Relaxed surfaces of TaMo2B2 (P4/mbm)

Miller indices refer to the conventional cell with roughly a = 6.1 Å, c = 3.2 Å. A slab's termination, or an adsorbate's site, needn't be the most stable one. Unless it was free, the lattice is the bulk crystal's, which may come from another functional.

A (201) slab (20 B, 20 Mo and 10 Ta atoms), relaxed in r2SCAN+rVV10:
50
Lattice="6.085 0 0 0 8.7813 0 0 0 24.6466" pbc="T T F"
B 3.729 2.677 7.581
B 5.399 7.068 7.581
Mo 4.236 0.351 7.794
Mo 4.892 4.741 7.794
Ta 6.075 2.273 7.872
Ta 3.052 6.663 7.872
B 2.376 1.731 8.157
B 0.666 6.121 8.157
Mo 2.054 4.092 8.353
Mo 0.989 8.483 8.353
B 5.431 0.634 9.669
B 3.697 5.025 9.669
Mo 4.148 2.65 9.883
Mo 4.98 7.04 9.883
Ta 3.031 0.157 10.079
Ta 0.012 4.548 10.079
Mo 1.053 2.04 10.461
Mo 1.99 6.43 10.461
B 2.379 4.072 10.597
B 0.663 8.462 10.597
B 5.43 2.923 11.848
B 3.697 7.314 11.848
Mo 5.022 0.575 12.006
Mo 4.106 4.966 12.006
Ta 3.042 2.457 12.323
Ta 0 6.847 12.323
Mo 1.063 4.338 12.64
Mo 1.979 8.728 12.64
B 0.655 1.99 12.799
B 2.388 6.38 12.799
B 3.705 0.841 14.05
B 5.422 5.232 14.05
Mo 5.032 2.873 14.185
Mo 4.095 7.264 14.185
Ta 6.073 0.365 14.567
Ta 3.054 4.756 14.567
Mo 1.937 2.263 14.764
Mo 1.105 6.654 14.764
B 0.654 4.279 14.977
B 2.388 8.67 14.977
Mo 4.031 0.821 16.293
Mo 5.096 5.212 16.293
B 3.709 3.182 16.49
B 5.419 7.573 16.49
Ta 0.01 2.64 16.775
Ta 3.033 7.031 16.775
Mo 1.193 0.172 16.852
Mo 1.849 4.562 16.852
B 2.356 2.236 17.066
B 0.686 6.626 17.066

A (100) slab (12 B, 12 Mo and 6 Ta atoms), relaxed in r2SCAN+rVV10:
30
Lattice="3.1656 0 0 0 6.085 0 0 0 32.2309" pbc="T T F"
Mo 1.583 5.133 7.691
B 0 0.578 8.045
Ta 0 2.998 8.359
B 0 5.348 9.253
Mo 1.583 1.124 9.675
Mo 1.583 4.073 10.478
B 0 2.391 10.851
Ta 0 0.004 11.56
B 0 3.714 12.204
Mo 1.583 2.001 12.633
Mo 1.583 5.027 13.519
B 0 0.682 13.923
Ta 0 3.049 14.591
B 0 5.419 15.261
Mo 1.583 1.055 15.662
Mo 1.583 4.097 16.569
B 0 2.377 16.97
Ta 0 0.006 17.64
B 0 3.724 18.308
Mo 1.583 1.985 18.712
Mo 1.583 5.043 19.598
B 0 0.671 20.027
Ta 0 3.046 20.671
B 0 5.433 21.38
Mo 1.583 1.031 21.753
Mo 1.583 4.166 22.556
B 0 2.306 22.978
Ta 0 6.04 23.872
B 0 3.62 24.186
Mo 1.583 2.09 24.54

A (111) slab (40 B, 40 Mo and 20 Ta atoms), relaxed in r2SCAN+rVV10:
100
Lattice="6.8592 0 0 -2.922 13.4035 0 0 0 27.6493" pbc="T T F"
B 3.15 1.314 7.637
B -0.838 13.388 7.637
Mo -0.48 8.653 8.031
Mo 1.093 1.88 8.054
B 6.033 3.421 8.147
B 4.627 10.088 8.146
Ta 5.339 1.147 8.57
Ta 1.228 4.585 8.638
Ta 3.906 7.819 8.631
Ta -0.158 11.273 8.57
Mo 3.668 3.27 8.761
Mo 5.59 5.637 8.845
Mo 2.352 10.079 8.836
Mo -2.613 12.461 8.763
B 3.352 5.55 9.324
B 1.95 12.273 9.392
Mo 2.979 0.364 9.724
Mo 1.538 7.056 9.705
B 0.621 1.011 10.026
B 1.83 2.521 10.029
B -0.798 7.699 9.968
B 0.42 9.205 9.959
Mo -0.393 3.059 10.452
B 4.519 4.623 10.537
Mo -1.819 9.772 10.451
B 3.096 11.343 10.533
Ta -0.216 5.687 11.236
Ta 2.505 9.051 11.225
Ta -1.674 12.379 11.248
Mo 5.615 0.165 11.275
Ta 3.957 2.355 11.254
Mo 2.261 4.517 11.269
Mo 4.165 6.886 11.278
Mo 0.803 11.232 11.279
B 3.361 0.052 12.006
B 1.904 6.758 11.984
Mo 1.458 1.589 12.182
Mo 0.001 8.289 12.162
B 4.594 8.894 12.545
B 6.048 2.198 12.564
B 0.378 3.678 12.559
B -1.074 10.371 12.551
Mo 4.97 4.287 12.94
Mo 3.505 10.986 12.935
B 3.074 5.815 13.11
B 1.616 12.508 13.106
Ta 6.636 0.18 13.825
Mo 4.158 1.355 13.821
Ta 2.475 3.536 13.831
Mo 0.807 5.713 13.819
Ta 5.175 6.881 13.825
Mo 2.685 8.05 13.83
Ta 1.016 10.227 13.818
Mo -0.667 12.408 13.829
B 1.875 1.255 14.543
B 0.418 7.948 14.539
Mo -0.013 2.777 14.715
Mo -1.478 9.476 14.709
B 4.565 3.392 15.099
B 5.756 4.869 15.104
B 3.113 10.085 15.09
B 4.303 11.565 15.085
Mo 3.49 5.474 15.488
Mo 2.033 12.174 15.467
B 3.052 0.307 15.644
B 1.587 7.004 15.665
Mo 0.798 0.194 16.374
Ta 5.165 1.384 16.401
Mo 2.688 2.53 16.371
Ta 0.986 4.712 16.424
Mo -0.674 6.876 16.371
Ta 3.707 8.076 16.414
Mo 1.23 9.246 16.38
Ta -0.466 11.408 16.395
B 0.395 2.42 17.116
B -1.028 9.14 17.113
Mo 5.311 3.991 17.198
Mo 3.885 10.703 17.197
B 1.662 11.241 17.62
B 2.87 12.751 17.623
B 3.071 4.558 17.69
B 4.289 6.063 17.682
Mo 1.953 6.707 17.944
Mo 0.512 13.399 17.925
B 1.541 1.49 18.257
B 0.139 8.212 18.325
Mo 1.14 3.684 18.813
Mo 4.761 8.126 18.804
Mo 6.104 1.302 18.887
Mo -0.176 10.493 18.889
Ta -0.415 5.943 19.018
Ta 2.264 9.178 19.012
Ta 3.649 2.49 19.079
Ta -1.848 12.615 19.079
B 5.723 3.675 19.503
B 4.318 10.342 19.503
Mo 3.971 5.11 19.619
Mo 2.398 11.883 19.595
B 4.329 0.375 20.012
B 0.341 12.449 20.013

A (211) slab (20 B, 20 Mo and 10 Ta atoms), relaxed in r2SCAN+rVV10 with the first 17 atoms held:
50
Lattice="6.8592 0 0 -2.922 8.2809 0 0 0 24.5455" pbc="T T F"
Ta 2.476 5.714 10.905
B 4.535 1.29 11.591
Mo 4.146 3.636 11.577
B -1.086 7.373 11.708
Ta -0.223 2.526 11.936
Mo 3.505 8.066 11.891
Mo -0.014 5.268 11.982
B 4.577 5.96 12.165
Mo 2.267 1.416 12.296
B 1.878 3.763 12.282
Ta 1.015 7.619 12.968
Mo 2.685 5.541 13.641
B 3.074 3.194 13.654
B 0.375 0.997 13.771
Mo 4.966 1.69 13.954
Ta 5.175 4.431 14
Mo -1.475 7.172 14.046
B 4.593 5.785 7.564
Mo -2.737 7.992 7.646
B 1.816 3.498 7.719
Ta -0.219 7.02 7.747
Mo -0.323 4.274 7.934
B 0.751 2.165 8.003
Mo 2.98 1.456 8.058
Mo 2.218 5.802 8.243
B 1.907 8.16 8.167
Ta 3.945 3.819 8.704
Mo 5.603 1.733 9.481
B 3.06 7.645 9.531
B 0.379 5.471 9.656
Ta 1.249 0.604 9.817
Mo -1.856 6.137 9.888
Mo 1.473 3.349 10.015
B -0.819 4.037 10.091
B 3.362 1.867 10.233
Mo 0.797 7.76 10.256
B 3.124 7.841 14.246
B 0.437 5.686 14.35
Mo 0.798 3.295 14.38
Ta 2.478 1.236 15.218
Mo 1.267 7.506 15.655
Mo 3.44 3.645 15.843
B 1.593 5.151 15.8
Mo -0.093 0.826 15.973
B 5.705 2.922 16.048
B 4.621 1.537 16.209
Mo -0.639 5.25 16.237
Ta 3.698 6.323 16.166
B -1.128 7.53 16.344
Ta 1.06 3.207 16.999

A (110) slab (12 B, 12 Mo and 6 Ta atoms), relaxed in r2SCAN+rVV10 with the first 10 atoms held:
30
Lattice="3.1656 0 0 0 8.6054 0 0 0 27.2636" pbc="T T F"
Mo 1.583 2.151 11.753
Ta 0 0 12.406
Ta 0 4.303 12.406
Mo 1.583 6.454 13.059
B 0 2.151 13.604
Mo 1.583 0.653 14.557
Mo 1.583 3.649 14.557
B 0 5.501 14.557
B 0 7.408 14.557
B 0 2.151 15.511
Mo 1.583 6.454 7.726
Ta 0 0.012 7.997
Ta 0 4.291 7.997
Mo 1.583 2.151 8.915
B 0 6.454 9.316
B 0 1.164 10.225
B 0 3.139 10.225
Mo 1.583 4.949 10.258
Mo 1.583 7.959 10.258
B 0 6.454 11.191
Mo 1.583 6.454 16.052
Ta 0 0 16.744
Ta 0 4.303 16.744
Mo 1.583 2.151 17.285
B 0 6.454 17.819
B 0 1.286 18.797
B 0 3.017 18.797
Mo 1.583 4.989 18.83
Mo 1.583 7.919 18.83
B 0 6.454 19.545

A (111) slab (20 B, 20 Mo and 10 Ta atoms), relaxed in r2SCAN+rVV10 with the first 20 atoms held:
50
Lattice="6.8592 0 0 1.461 6.7018 0 0 0 27.2622" pbc="T T F"
Ta 1.238 0.997 11.275
Mo 2.908 3.181 11.275
Ta 5.398 4.348 11.275
Mo 7.888 5.515 11.275
B 7.499 3.278 11.985
Mo 5.607 1.754 12.163
B 3.339 1.151 12.55
B 5.996 6.368 12.55
Mo 3.728 5.765 12.937
B 1.836 4.241 13.115
Mo 1.447 2.005 13.825
Ta 3.937 3.171 13.825
Mo 6.427 4.338 13.825
Ta 8.097 6.522 13.825
B 6.038 2.101 14.535
Mo 4.146 0.577 14.712
B 4.535 5.191 15.1
B 3.339 6.676 15.1
Mo 2.267 4.588 15.487
B 7.234 3.065 15.665
B 0.454 2.025 7.642
B 6.235 3.363 7.642
Mo 5.26 1.475 8.054
B 4.818 6.644 8.171
Ta 2.635 2.202 8.572
Ta 6.873 5.456 8.572
Mo 0.999 0.072 8.773
Mo 4.443 4.311 8.773
B 2.147 4.492 9.411
Mo 7.14 2.989 9.722
B 5.993 0.813 10.02
B 4.77 2.331 10.02
Mo 3.77 0.274 10.448
B 3.293 5.415 10.528
Mo 6.87 0.814 16.371
Ta 2.475 1.982 16.41
Mo 4.958 3.188 16.371
Ta 6.623 5.347 16.41
B 4.579 0.926 17.096
Mo 4.098 6.063 17.194
B 3.064 3.998 17.672
B 1.86 5.493 17.672
Mo 0.742 3.36 17.957
B 5.755 1.873 18.368
Mo 3.511 1.966 18.803
Mo 6.829 6.362 18.803
Ta 0.991 0.86 19.01
Ta 5.212 4.136 19.01
B 4.531 6.412 19.508
Mo 2.749 4.977 19.621
